Relaxed point defects in BiNbK2O6 (P23)

Each is one defect in a periodic cell, named by the atoms that it adds and removes. Nearby atoms may have rearranged, and its site needn't be the most stable one. Unless it was free, the lattice is the bulk crystal's, which may come from another functional.

One O vacancy (Bi6K12Nb6O35, charge +2), loosely relaxed in r2SCAN:
59
Lattice="9.8799 0 0 0 9.8799 0 0 0 9.8799" pbc="T T T"
Nb 5.036 3.397 0.009
Bi 8.335 4.944 0.034
Nb 5.009 6.493 0.019
O 0.082 3.527 0.108
O 2.916 6.517 0.071
O 0.123 6.298 0.248
O 2.928 3.372 0.358
O 5.097 4.951 1.306
K 1.493 1.442 1.522
O 5.02 2.131 1.507
O 4.89 7.76 1.503
K 8.306 8.339 1.543
Bi 4.926 0.01 1.562
O 8.158 4.913 2.139
K 7.665 2.158 2.169
K 2.238 7.687 2.284
O 3.364 0.112 2.917
O 6.497 9.78 2.909
O 0.07 3.053 3.298
O 9.795 6.882 3.331
O 0.026 0.018 3.431
K 3.577 3.265 3.423
K 6.228 6.577 3.457
Nb 9.412 4.96 3.612
Nb 6.519 0.058 4.917
O 4.957 1.315 4.932
O 7.807 1.541 4.862
Bi 0.059 1.614 4.88
O 2.155 1.552 4.942
O 1.119 4.973 4.866
Bi 0.009 8.328 4.911
O 2.123 8.351 4.894
O 7.783 8.384 4.881
O 4.952 8.584 4.942
Nb 3.43 9.86 4.939
O 8.302 4.984 5.064
O 0.034 0.038 6.331
K 3.554 6.533 6.405
O 9.804 2.975 6.468
K 6.495 3.374 6.526
O 0.041 6.957 6.5
Nb 0.129 4.962 6.565
O 6.53 0.073 6.94
O 3.371 9.796 6.951
K 7.39 7.397 7.325
K 2.319 2.237 7.602
O 1.695 4.918 7.696
O 8.501 4.973 7.819
K 8.406 1.433 8.288
K 1.568 8.353 8.332
Bi 4.953 9.878 8.297
O 4.885 2.135 8.393
O 4.923 7.747 8.378
O 4.818 4.933 8.605
O 7.025 3.348 9.711
Bi 1.68 4.912 9.764
O 7.02 6.545 9.842
O 3.484 0.011 9.865
O 6.387 0 9.877

One O vacancy (Bi6K12Nb6O35, charge +1, atomic moments summing to 0.8 μB), loosely relaxed in r2SCAN:
59
Lattice="9.8799 0 0 0 9.8799 0 0 0 9.8799" pbc="T T T"
Bi 8.286 4.946 0.016
Nb 4.928 6.501 0.009
O 6.953 6.521 0.01
O 9.838 3.486 0.106
Bi 1.636 4.927 0.122
O 9.855 6.38 0.116
O 2.945 3.226 0.15
O 4.88 4.958 1.294
K 1.497 1.441 1.489
O 5.092 2.139 1.519
O 4.922 7.785 1.506
K 8.288 8.278 1.538
Bi 4.969 0.034 1.558
K 7.726 2.164 2.12
O 8.2 4.929 2.164
K 2.264 7.727 2.226
O 3.394 0.14 2.915
O 6.535 9.792 2.914
O 0.115 3.047 3.308
O 9.855 6.875 3.334
O 0.055 0.013 3.436
K 3.613 3.224 3.419
K 6.23 6.558 3.456
Nb 9.435 4.953 3.645
Nb 6.554 0.086 4.916
O 4.989 1.306 4.938
O 2.194 1.549 4.946
O 7.846 1.541 4.855
Bi 0.106 1.612 4.888
O 1.121 4.959 4.94
Bi 0.014 8.314 4.911
O 2.138 8.343 4.874
O 7.792 8.365 4.887
O 4.97 8.578 4.928
Nb 3.454 9.817 4.94
O 8.289 4.984 5.057
O 0.05 0.028 6.33
O 9.817 2.955 6.483
K 6.5 3.4 6.528
K 3.462 6.492 6.514
O 0.074 6.962 6.516
Nb 0.129 4.953 6.654
O 6.56 0.069 6.933
O 3.384 9.792 6.946
K 7.44 7.426 7.394
K 2.353 2.279 7.574
O 8.411 4.952 7.767
O 1.584 4.904 7.867
K 8.389 1.498 8.318
O 4.965 7.755 8.336
K 1.504 8.397 8.344
Bi 4.978 9.864 8.291
O 4.928 2.11 8.353
O 4.882 4.932 8.573
O 6.971 3.368 9.738
O 2.927 6.623 9.776
O 3.519 0.015 9.867
Nb 4.95 3.39 9.851
O 6.425 9.876 9.866

One K vacancy (Bi6K11Nb6O36, charge -1), loosely relaxed in r2SCAN:
59
Lattice="9.8799 0 0 0 9.8799 0 0 0 9.8799" pbc="T T T"
Nb 4.932 3.396 0.079
Bi 8.284 4.969 0.074
O 6.973 6.568 0.089
O 4.968 4.946 1.258
O 4.929 2.061 1.469
O 4.949 7.702 1.51
K 8.427 8.385 1.574
Bi 4.977 9.79 1.569
O 1.482 4.925 2.058
K 2.164 2.16 2.158
O 8.335 4.96 2.177
K 2.437 7.435 2.398
K 7.415 2.421 2.459
O 3.417 9.84 2.936
O 6.551 9.794 2.926
O 9.841 2.934 3.415
Nb 0.091 4.932 3.387
K 6.427 6.397 3.387
O 9.841 6.961 3.371
O 9.862 9.864 3.548
Nb 3.393 0.081 4.938
O 2.061 1.473 4.922
O 1.255 4.964 4.945
O 4.947 1.254 4.967
O 7.703 1.514 4.958
Bi 9.791 1.565 4.979
O 8.532 4.971 4.973
Bi 0.071 8.279 4.972
O 2.175 8.332 4.957
O 7.8 8.323 4.985
O 4.972 8.528 4.976
Nb 6.485 9.748 4.955
K 6.401 3.388 6.424
K 3.39 6.431 6.402
O 9.878 9.866 6.43
Nb 9.748 4.948 6.485
O 9.804 2.921 6.554
O 0.088 6.968 6.57
O 6.564 0.079 6.973
O 3.37 9.842 6.963
K 2.433 2.464 7.404
K 7.64 7.635 7.641
O 1.52 4.952 7.698
O 8.326 4.981 7.803
Bi 4.968 0.067 8.287
O 4.97 2.171 8.334
O 4.987 7.799 8.329
K 8.387 1.572 8.429
K 1.568 8.427 8.386
O 4.98 4.968 8.528
O 2.938 3.411 9.834
O 6.967 3.368 9.844
Bi 1.57 4.975 9.784
O 2.925 6.549 9.787
Nb 4.951 6.48 9.756
O 9.87 3.546 9.865
O 9.873 6.426 9.874
O 3.546 9.866 9.871
O 6.428 9.872 9.872

One Nb vacancy (Bi6K12Nb5O36, charge -5), loosely relaxed in r2SCAN:
59
Lattice="9.8799 0 0 0 9.8799 0 0 0 9.8799" pbc="T T T"
O 2.908 3.348 -0.001
Bi 8.272 4.94 0.003
O 9.878 6.38 0.009
Nb 4.948 6.501 0.087
O 6.987 6.577 0.072
O 4.981 4.911 1.305
O 4.974 2.171 1.423
K 8.394 8.445 1.537
Bi 4.872 0.022 1.627
O 4.916 7.713 1.587
K 1.514 1.651 1.69
O 1.513 4.907 2.114
O 8.246 4.933 2.089
K 2.333 7.683 2.464
K 7.263 2.496 2.609
O 3.334 0.22 2.851
O 6.567 9.785 2.859
O 9.709 2.973 3.278
O 9.684 6.906 3.272
Nb 9.836 4.932 3.385
K 6.622 6.619 3.438
O 0.126 9.865 3.433
K 3.662 3.113 3.487
O 5.309 1.564 4.835
Nb 6.316 0 4.939
Bi 0.058 1.583 4.931
O 1.991 1.991 4.87
O 1.189 4.939 4.936
O 8.469 4.938 4.941
Bi 0.059 8.294 4.944
O 7.897 8.409 4.91
O 7.896 1.468 4.972
O 1.991 7.887 4.995
O 5.309 8.318 5.04
O 0.13 0.014 6.44
K 6.618 3.26 6.445
K 3.66 6.77 6.384
Nb 9.82 4.945 6.486
O 9.691 2.969 6.604
O 9.714 6.906 6.598
O 6.568 0.099 7.019
O 3.338 9.66 7.02
K 7.273 7.391 7.278
K 2.343 2.203 7.401
O 8.251 4.946 7.793
O 1.519 4.973 7.75
K 1.518 8.23 8.184
Bi 4.873 9.855 8.249
K 8.398 1.437 8.339
O 4.916 2.165 8.289
O 4.976 7.707 8.451
O 4.977 4.967 8.571
O 6.988 3.302 9.802
Nb 4.949 3.376 9.789
O 9.878 3.5 9.866
Bi 1.582 4.94 9.869
O 2.908 6.531 9.878
O 3.465 9.879 9.877
O 6.301 9.879 9.878

One Nb vacancy (Bi6K12Nb5O36, charge -4, atomic moments summing to 0.8 μB), relaxed in r2SCAN:
59
Lattice="9.8799 0 0 0 9.8799 0 0 0 9.8799" pbc="T T T"
O 6.319 0.001 0.004
Bi 8.281 4.94 0.004
O 0.002 6.38 0.01
Nb 4.951 6.499 0.097
O 6.986 6.569 0.067
O 4.979 4.916 1.306
O 4.972 2.169 1.431
Bi 4.892 0.037 1.616
K 1.464 1.674 1.638
O 4.914 7.736 1.579
K 8.397 8.42 1.551
O 1.518 4.896 2.11
O 8.27 4.949 2.096
K 2.349 7.642 2.475
K 7.267 2.509 2.61
O 3.267 0.227 2.778
O 6.548 9.772 2.866
O 9.724 2.967 3.296
O 9.731 6.913 3.302
K 3.632 3.199 3.442
Nb 9.852 4.931 3.383
O 0.127 9.859 3.438
K 6.598 6.614 3.456
O 5.262 1.541 4.811
O 2.019 1.931 4.824
Nb 6.301 0.002 4.944
Bi 0.047 1.57 4.92
O 1.214 4.934 4.934
O 8.493 4.938 4.942
Bi 0.052 8.3 4.95
O 7.886 8.416 4.899
O 7.88 1.468 4.978
O 2.02 7.937 5.025
O 5.275 8.335 5.09
O 0.134 0.016 6.431
K 6.594 3.267 6.433
K 3.624 6.689 6.437
Nb 9.83 4.943 6.484
O 9.741 2.957 6.572
O 9.738 6.911 6.578
O 6.562 0.114 7.021
O 3.284 9.65 7.094
K 7.282 7.38 7.272
K 2.373 2.243 7.372
O 1.527 4.979 7.747
O 8.279 4.929 7.788
K 1.467 8.217 8.234
K 8.409 1.465 8.333
O 4.918 2.142 8.3
Bi 4.902 9.842 8.264
O 4.982 7.711 8.448
O 4.973 4.964 8.571
O 6.985 3.312 9.806
Nb 4.951 3.381 9.781
O 3.459 -0.001 9.876
O 2.915 3.35 9.875
O 0 3.5 9.863
Bi 1.585 4.94 9.864
O 2.916 6.53 9.876

One Bi vacancy (Bi5K12Nb6O36, charge -5), loosely relaxed in r2SCAN:
59
Lattice="9.8799 0 0 0 9.8799 0 0 0 9.8799" pbc="T T T"
Nb 4.872 3.417 0.033
O 9.64 3.17 0.055
O 6.918 6.379 0.095
O 3.105 2.978 0.213
O 4.802 4.962 1.335
K 1.343 1.612 1.363
K 8.173 8.227 1.493
Bi 4.972 0.019 1.591
O 5.199 2.095 1.631
O 5.052 7.799 1.595
K 7.745 2.274 2.121
K 2.287 7.434 2.144
O 8.359 4.889 2.164
O 1.508 4.974 2.227
O 3.332 0.12 2.91
O 6.569 9.825 2.946
K 3.287 3.333 3.177
Nb 0.068 4.93 3.337
O 9.781 7.018 3.294
O 0.15 2.858 3.355
K 6.535 6.339 3.364
O 9.854 0.022 3.506
O 2.133 8.355 4.842
Nb 3.378 0.001 4.938
O 7.732 1.549 4.907
O 1.339 4.931 4.937
O 8.575 4.941 4.94
Bi 9.872 8.276 4.905
O 4.934 8.577 4.92
Nb 6.493 9.873 4.939
O 4.931 1.297 4.956
O 2.127 1.516 5.029
Bi 9.864 1.602 4.97
O 7.738 8.329 4.974
O 9.862 9.854 6.37
K 6.534 3.543 6.511
Nb 0.073 4.946 6.539
O 0.155 7.018 6.52
O 9.783 2.858 6.584
K 3.293 6.55 6.7
O 6.567 0.05 6.932
O 3.331 9.75 6.965
O 1.514 4.907 7.646
K 2.289 2.445 7.729
O 8.363 4.984 7.714
K 7.75 7.603 7.76
O 5.202 7.783 8.249
O 5.051 2.079 8.279
Bi 4.971 9.86 8.286
K 8.171 1.654 8.384
O 4.804 4.915 8.542
K 1.343 8.265 8.515
O 3.106 6.897 9.663
O 6.915 3.495 9.788
Nb 4.874 6.463 9.844
O 9.637 6.707 9.82
O 6.443 -0.001 9.878
Bi 8.536 4.936 9.878
O 3.535 9.878 9.878

One Bi vacancy (Bi5K12Nb6O36, charge -4, atomic moments summing to 0.8 μB), loosely relaxed in r2SCAN:
59
Lattice="9.8799 0 0 0 9.8799 0 0 0 9.8799" pbc="T T T"
Nb 4.839 3.412 0.034
Bi 8.483 4.93 0
O 9.593 3.143 0.069
O 6.97 6.408 0.093
O 3.065 3.061 0.179
O 4.851 4.963 1.33
K 1.392 1.585 1.403
K 8.193 8.291 1.548
Bi 4.964 0.012 1.587
O 5.158 2.1 1.598
O 5.052 7.787 1.569
O 8.371 4.906 2.14
K 7.699 2.299 2.19
O 1.49 4.961 2.195
K 2.334 7.416 2.209
O 3.336 0.11 2.907
O 6.551 9.843 2.942
K 3.295 3.365 3.214
Nb 0.079 4.932 3.34
O 9.803 7.014 3.3
O 0.144 2.863 3.354
K 6.539 6.346 3.383
O 9.857 0.02 3.502
Nb 3.382 0.003 4.938
O 7.736 1.541 4.921
O 1.348 4.934 4.937
O 8.576 4.94 4.939
Bi 0 8.28 4.909
O 2.136 8.357 4.86
O 4.935 8.575 4.913
Nb 6.49 9.871 4.939
O 4.932 1.299 4.963
O 2.129 1.514 5.012
Bi 9.869 1.597 4.967
O 7.743 8.336 4.958
O 9.866 9.856 6.374
K 6.541 3.53 6.493
Nb 0.082 4.944 6.536
O 0.149 7.013 6.522
O 9.803 2.862 6.577
K 3.3 6.518 6.66
O 6.55 0.034 6.936
O 3.335 9.761 6.97
K 2.33 2.459 7.668
O 1.496 4.918 7.678
O 8.375 4.968 7.74
K 7.705 7.577 7.686
K 8.191 1.594 8.337
O 5.049 2.09 8.305
O 5.165 7.777 8.28
Bi 4.963 9.865 8.29
O 4.852 4.917 8.545
K 1.395 8.297 8.472
O 3.068 6.818 9.695
O 6.959 3.468 9.789
Nb 4.842 6.468 9.841
O 9.587 6.733 9.809
O 6.43 -0.001 9.879
O 3.522 9.878 9.878

One interstitial O atom (Bi6K12Nb6O37, charge -2), relaxed in r2SCAN:
61
Lattice="9.8799 0 0 0 9.8799 0 0 0 9.8799" pbc="T T T"
O 2.922 3.355 0.145
O 6.962 6.525 0.14
O 4.946 4.94 1.293
K 1.432 1.431 1.427
K 8.45 8.449 1.421
O 5.059 2.129 1.516
O 4.827 7.751 1.513
Bi 4.944 0 1.579
K 7.878 2.002 1.999
K 2.007 7.873 1.999
O 8.356 4.822 2.126
O 1.522 5.052 2.122
O 3.358 0.148 2.914
O 6.527 9.727 2.914
O 0.151 2.92 3.349
K 3.329 3.329 3.318
K 6.556 6.556 3.319
O 9.731 6.957 3.348
Nb 0.002 4.939 3.384
O 9.876 9.879 3.496
O 7.749 1.523 4.82
O 2.132 8.356 4.818
Nb 3.392 0 4.934
O 4.941 1.301 4.931
Bi 9.878 1.583 4.934
O 1.302 4.936 4.934
O 8.581 4.939 4.935
Bi 0.002 8.294 4.933
O 4.942 8.578 4.933
Nb 6.49 9.879 4.934
O 2.129 1.52 5.043
O 7.752 8.358 5.049
O 0.006 9.878 6.371
O 9.731 2.919 6.521
Nb 0.001 4.938 6.484
K 3.33 6.548 6.545
O 0.153 6.957 6.518
K 6.554 3.324 6.552
O 6.524 0.149 6.953
O 3.357 9.732 6.953
O 1.527 4.824 7.744
O 8.361 5.054 7.747
K 2.006 2.003 7.867
K 7.873 7.869 7.862
Bi 4.94 9.879 8.29
K 8.451 1.43 8.444
O 4.826 2.127 8.355
O 5.056 7.75 8.351
K 1.437 8.444 8.44
O 4.941 4.938 8.575
O 6.962 3.354 9.723
O 2.923 6.522 9.726
O 3.507 -0.001 9.875
Nb 4.942 3.388 9.874
O 0.002 3.503 9.873
Bi 1.584 4.938 9.873
Bi 8.3 4.938 9.877
O 0.002 6.374 9.875
Nb 4.942 6.489 9.874
O 0.007 9.878 9.87
O 6.377 9.878 9.873

One interstitial O atom (Bi6K12Nb6O37, charge -1, atomic moments summing to 0.8 μB), loosely relaxed in r2SCAN:
61
Lattice="9.8799 0 0 0 9.8799 0 0 0 9.8799" pbc="T T T"
O 2.918 3.358 0.117
O 6.964 6.514 0.116
O 4.944 4.936 1.294
K 1.487 1.476 1.472
O 5.015 2.124 1.513
O 4.859 7.753 1.51
K 8.403 8.383 1.467
Bi 4.947 9.878 1.581
O 8.361 4.866 2.122
O 1.521 5.025 2.115
K 2.099 7.784 2.09
K 7.698 2.181 2.18
O 3.365 0.12 2.912
O 6.529 9.755 2.915
O 0.121 2.919 3.348
K 3.364 3.369 3.355
Nb 0.008 4.943 3.385
K 6.518 6.523 3.362
O 9.754 6.962 3.353
O 9.871 0.002 3.491
O 2.129 8.359 4.843
Nb 3.397 0.001 4.933
O 4.942 1.301 4.933
O 7.754 1.52 4.865
Bi 0 1.582 4.93
O 1.304 4.938 4.931
O 8.582 4.94 4.934
Bi 0.005 8.299 4.932
O 4.944 8.575 4.933
Nb 6.489 9.873 4.938
O 2.126 1.517 5.007
O 7.761 8.36 5.026
O 0.012 0.001 6.367
O 9.762 2.919 6.511
K 6.511 3.366 6.515
Nb 9.879 4.94 6.48
K 3.371 6.512 6.504
O 0.135 6.961 6.514
O 6.521 0.123 6.957
O 3.359 9.748 6.953
O 1.524 4.853 7.745
K 2.116 2.112 7.753
O 8.364 5.019 7.75
K 7.787 7.782 7.78
Bi 4.942 9.874 8.29
K 8.407 1.481 8.385
O 4.857 2.119 8.356
O 5.029 7.75 8.355
K 1.479 8.393 8.397
O 4.941 4.935 8.573
O 2.919 6.517 9.743
O 6.964 3.353 9.754
O 0.036 9.813 9.832
O 6.38 0.001 9.876
Nb 4.939 3.389 9.869
O 0 3.493 9.876
Bi 1.575 4.936 9.869
Bi 8.305 4.934 9.877
O 0.002 6.373 9.869
Nb 4.941 6.483 9.877
O 3.511 9.874 9.874

One interstitial O atom (Bi6K12Nb6O37, charge -3, atomic moments summing to 2.6 μB), relaxed in r2SCAN:
61
Lattice="9.8799 0 0 0 9.8799 0 0 0 9.8799" pbc="T T T"
O 6.399 -0.001 0.041
Bi 8.29 4.924 0.032
O 0.003 6.35 0.003
Nb 4.941 6.493 -0.001
O 3.475 9.876 0.039
O 2.91 3.332 0.137
O 9.854 9.836 0.06
O 6.982 6.529 0.162
O 4.938 4.936 1.298
K 1.48 1.485 1.513
O 5.046 2.146 1.53
O 4.839 7.735 1.527
K 8.384 8.44 1.473
Bi 4.94 0.003 1.578
K 7.787 2.074 2.098
O 8.325 4.778 2.137
O 1.545 5.006 2.102
K 2.093 7.814 2.065
O 3.361 0.163 2.909
O 6.522 9.735 2.919
O 9.703 6.912 3.21
O 0.134 2.943 3.344
K 3.386 3.332 3.337
K 6.533 6.541 3.333
Nb 0.028 4.966 3.377
O 9.865 0.048 3.459
O 2.209 8.306 4.745
O 7.741 1.569 4.788
Bi 9.873 1.589 4.922
O 1.3 4.982 4.926
Bi 0.011 8.269 4.921
Nb 6.509 0 4.962
O 4.93 1.301 4.975
O 2.132 1.554 4.983
O 8.582 4.985 4.951
O 7.687 8.323 5.024
O 4.949 8.587 4.985
Nb 3.374 9.869 4.95
O 0.011 0.053 6.387
O 9.751 2.938 6.514
K 6.531 3.315 6.521
Nb 9.854 4.968 6.493
K 3.332 6.552 6.524
O 0.171 6.917 6.645
O 6.657 0.195 6.928
O 3.213 9.708 6.918
K 2.161 2.149 7.687
O 1.553 4.795 7.744
O 8.344 5.002 7.78
K 7.765 7.775 7.763
Bi 4.937 9.872 8.25
O 4.83 2.206 8.331
O 5.063 7.658 8.333
K 8.436 1.496 8.401
K 1.463 8.406 8.433
O 4.949 4.935 8.582
O 6.974 3.335 9.744
O 2.908 6.522 9.732
Nb 4.945 3.374 9.868
O 0.003 3.489 9.879
Bi 1.594 4.92 9.854

One interstitial K atom (Bi6K13Nb6O36, charge +1), loosely relaxed in r2SCAN:
61
Lattice="9.8799 0 0 0 9.8799 0 0 0 9.8799" pbc="T T T"
O 3.513 0.018 0.046
O 6.412 0.013 0.024
O 9.852 3.467 0.009
Bi 1.541 4.936 0.011
Bi 8.254 4.916 0.01
O 9.83 6.365 0.01
Nb 4.917 6.497 0.043
Nb 4.905 3.399 0.053
O 6.936 6.518 0.078
O 2.896 3.359 0.15
O 4.965 4.945 1.37
K 8.396 8.28 1.428
K 1.598 1.442 1.483
O 4.893 7.78 1.523
Bi 4.962 0.029 1.621
O 5.038 2.157 1.615
K 8.106 1.77 1.762
O 8.257 4.847 2.142
O 1.425 5.014 2.116
K 2.327 7.541 2.369
O 3.362 0.085 2.939
O 6.561 9.767 2.924
O 0.107 2.929 3.308
K 3.109 3.432 3.407
Nb 9.8 4.973 3.398
K 6.47 6.78 3.424
O 9.721 6.985 3.352
O 9.861 0.03 3.458
K 6.376 3.508 3.499
O 7.73 1.62 4.845
O 4.938 1.377 4.906
Bi 9.863 1.629 4.91
O 8.502 4.915 4.933
O 1.24 4.968 4.921
Bi 9.864 8.34 4.929
O 2.111 8.392 4.933
Nb 3.377 0.029 4.959
Nb 6.474 0.078 4.969
O 2.107 1.532 4.977
O 7.759 8.458 5.01
O 4.95 8.638 4.965
O 9.869 0.051 6.358
O 9.794 2.944 6.511
Nb 9.851 4.963 6.496
K 3.399 6.484 6.488
O 0.034 6.982 6.498
K 6.454 3.407 6.765
O 6.516 0.156 6.979
O 3.372 9.847 6.977
K 2.338 2.374 7.544
K 7.495 7.541 7.526
O 1.487 4.939 7.762
O 8.349 4.985 7.766
Bi 4.941 0 8.335
K 8.443 1.479 8.272
K 1.546 8.329 8.323
O 4.938 7.76 8.385
O 4.866 2.112 8.451
O 4.911 4.925 8.632
O 6.952 3.316 9.756
O 2.897 6.506 9.833

One interstitial Nb atom (Bi6K12Nb7O36, charge +5), loosely relaxed in r2SCAN:
61
Lattice="9.8799 0 0 0 9.8799 0 0 0 9.8799" pbc="T T T"
O 3.771 0.663 0.01
Nb 4.879 3.036 0.041
O 9.824 3.438 0.019
O 6.875 6.5 0.049
Bi 8.242 4.909 0.06
O 9.827 6.303 0.093
O 2.993 3.316 0.25
O 6.977 3.304 0.642
K 8.529 1.074 1.23
O 4.829 7.762 1.438
Bi 5.029 0.02 1.597
K 8.34 8.017 1.561
K 1.632 1.665 1.744
O 5.346 2.219 1.892
O 1.44 4.852 2.103
O 8.097 4.943 2.253
K 2.338 7.524 2.356
O 3.38 0.067 2.85
Nb 7.064 3.253 2.849
O 6.618 9.639 2.818
O 9.316 3.03 3.158
O 9.763 0.041 3.401
O 9.83 6.981 3.371
Nb 0.063 5.053 3.451
K 6.374 6.724 3.6
K 3.388 3.552 3.653
O 5.887 4.227 3.732
O 7.415 1.845 4.312
O 1.916 1.579 4.746
Bi 9.635 1.664 4.762
Nb 3.244 0.188 4.86
O 4.823 1.354 4.897
O 1.229 4.819 4.907
Bi 9.835 8.394 4.936
O 2.054 8.472 4.914
O 4.877 8.656 4.863
Nb 6.316 9.855 4.852
O 8.52 5.078 4.972
O 7.738 8.512 4.958
K 3.214 6.469 6.216
O 9.678 0.173 6.272
K 6.291 3.639 6.271
O 9.64 2.971 6.356
Nb 9.68 4.987 6.518
O 0.079 6.974 6.478
O 6.553 0.194 6.832
O 3.336 0.049 6.926
K 2.112 2.319 7.509
K 7.615 7.701 7.59
O 1.436 4.891 7.756
O 8.231 4.874 7.827
K 8.236 1.749 8.127
Bi 4.982 0.123 8.162
O 5.174 2.274 8.236
O 4.85 7.823 8.214
K 1.536 8.323 8.309
O 5.063 4.79 9.322
Nb 4.916 6.728 9.734
Bi 1.541 4.875 9.85
O 2.969 6.4 9.833
O 6.389 9.848 9.773

One interstitial Nb atom (Bi6K12Nb7O36, charge +4, atomic moments summing to 0.9 μB), loosely relaxed in r2SCAN:
61
Lattice="9.8799 0 0 0 9.8799 0 0 0 9.8799" pbc="T T T"
O 9.821 3.447 0.014
O 6.886 6.496 0.023
O 3.86 0.861 0.112
Nb 4.862 2.962 0.084
Bi 8.231 4.903 0.056
O 9.821 6.297 0.082
O 2.94 3.297 0.217
O 6.987 3.29 0.657
K 8.513 1.085 1.267
O 4.819 7.756 1.425
K 8.327 8.019 1.533
Bi 5.063 0.006 1.622
K 1.652 1.634 1.749
O 5.399 2.219 1.96
O 1.446 4.857 2.101
O 8.097 4.957 2.251
K 2.321 7.526 2.325
O 3.401 0.012 2.856
Nb 7.055 3.27 2.861
O 6.638 9.595 2.865
O 9.322 3.032 3.148
O 9.815 6.979 3.346
O 9.737 0.045 3.391
Nb 0.06 5.054 3.433
K 3.391 3.548 3.643
K 6.349 6.744 3.582
O 5.881 4.253 3.75
O 7.415 1.864 4.303
O 1.901 1.592 4.698
Bi 9.633 1.667 4.758
O 2.026 8.442 4.85
Nb 3.218 0.179 4.881
O 4.803 1.344 4.869
O 1.222 4.823 4.9
Bi 9.816 8.391 4.916
Nb 6.316 9.859 4.88
O 8.516 5.068 4.959
O 7.734 8.465 4.966
O 4.876 8.652 4.96
K 3.23 6.487 6.194
O 9.699 0.17 6.259
K 6.32 3.606 6.266
O 9.632 2.969 6.353
Nb 9.678 4.994 6.509
O 0.064 6.976 6.467
O 6.659 0.296 6.774
O 3.215 0.062 6.87
K 2.12 2.349 7.493
K 7.6 7.716 7.587
O 1.425 4.899 7.737
O 8.23 4.871 7.817
Bi 5 0.114 8.131
K 8.262 1.767 8.169
O 4.866 7.695 8.166
O 5.263 2.332 8.27
K 1.52 8.308 8.277
O 5.011 4.769 9.465
Nb 4.902 6.696 9.726
Bi 1.549 4.878 9.838
O 2.92 6.448 9.805
O 6.436 9.811 9.846

One interstitial Bi atom (Bi7K12Nb6O36, charge +3), loosely relaxed in r2SCAN:
61
Lattice="9.8799 0 0 0 9.8799 0 0 0 9.8799" pbc="T T T"
O 3.553 0.14 0.044
O 6.384 0.062 0.028
Bi 8.266 4.943 0.021
Bi 1.502 4.966 0.011
O 9.806 6.396 0.018
O 2.94 6.452 0.01
O 2.861 3.356 0.082
O 9.811 3.491 0.059
O 6.903 6.483 0.05
Nb 4.923 6.596 0.105
O 6.915 3.326 0.452
Bi 4.97 0.076 1.64
K 1.705 1.554 1.638
O 4.991 4.936 1.57
O 4.929 7.805 1.576
K 8.29 8.113 1.589
K 8.447 1.371 1.666
O 4.905 2.248 1.666
O 1.407 4.979 2.108
O 8.16 5.038 2.182
K 2.297 7.569 2.387
Bi 6.418 3.701 2.555
O 6.562 9.856 2.923
O 3.381 0.046 2.951
O 9.856 2.968 3.314
O 9.786 6.978 3.422
O 9.876 0.024 3.488
Nb 0.007 4.992 3.49
K 3.171 3.531 3.636
K 6.302 6.832 3.705
O 4.913 1.4 4.934
Bi 9.847 1.629 4.913
O 7.72 1.657 4.862
Nb 3.363 0.021 4.965
Nb 6.463 0.154 4.975
O 2.089 1.541 4.951
O 1.234 4.953 4.965
O 8.497 4.968 4.974
O 2.092 8.41 4.975
Bi 9.844 8.362 4.983
O 7.748 8.507 5.006
O 4.942 8.678 5.003
K 6.36 3.497 6.347
O 9.855 0.081 6.398
O 9.792 2.973 6.491
Nb 9.754 4.965 6.543
K 3.298 6.523 6.528
O 0.018 6.962 6.541
O 6.519 0.142 6.994
O 3.358 9.845 7.013
K 2.23 2.306 7.538
K 7.493 7.572 7.542
O 1.436 4.928 7.799
O 8.228 4.854 7.807
K 8.305 1.641 8.226
Bi 4.947 0.002 8.318
O 5 2.171 8.34
K 1.468 8.414 8.392
O 4.923 7.756 8.461
O 4.976 4.905 8.742
Nb 4.761 3.353 9.767

O in place of one K atom (Bi6K11Nb6O37, charge +1), loosely relaxed in r2SCAN:
60
Lattice="9.8799 0 0 0 9.8799 0 0 0 9.8799" pbc="T T T"
O 3.564 0.213 0.038
O 9.829 3.508 0.015
O 9.849 6.406 0.002
O 6.351 0.192 0.061
Bi 8.257 4.965 0.091
O 6.914 6.58 0.087
Nb 4.898 6.667 0.053
O 4.897 5.008 1.067
K 8.448 8.35 1.49
O 4.831 7.81 1.561
Bi 4.935 0.038 1.663
K 7.842 2.086 2.089
K 2.169 2.213 2.14
O 1.45 4.942 2.062
O 8.301 4.886 2.175
K 2.19 7.559 2.241
O 5.2 2.143 2.355
O 6.569 9.61 2.908
O 3.318 9.83 2.949
O 0 2.908 3.427
Nb 0.059 4.898 3.407
K 6.392 6.272 3.377
O 9.752 6.935 3.364
O 4.542 2.406 3.61
O 9.816 9.791 3.555
O 4.888 1.445 4.681
O 7.688 1.474 4.827
Nb 6.588 9.717 4.897
Nb 3.226 9.8 4.941
O 2.042 1.446 4.95
Bi 9.798 1.524 4.958
O 1.204 4.972 4.967
O 8.499 4.957 4.967
O 7.699 8.205 5.016
Bi 9.847 8.206 4.977
O 2.108 8.262 4.953
O 4.92 8.723 5.003
K 6.374 3.418 6.07
K 3.317 6.315 6.427
O 9.804 9.815 6.398
O 9.717 2.884 6.515
Nb 9.703 4.905 6.497
O 0.035 6.946 6.596
O 3.375 0.041 6.93
O 6.49 0.177 6.894
K 2.254 2.348 7.485
K 7.514 7.555 7.602
O 1.452 4.881 7.718
O 8.281 4.929 7.827
O 4.95 2.202 8.184
Bi 4.952 0.094 8.284
O 4.99 5.094 8.276
K 8.288 1.641 8.362
O 4.939 7.866 8.351
K 1.521 8.437 8.353
Nb 4.935 3.684 9.445
O 2.905 6.536 9.703
O 2.996 3.417 9.804
Bi 1.537 4.943 9.801
O 6.85 3.386 9.862
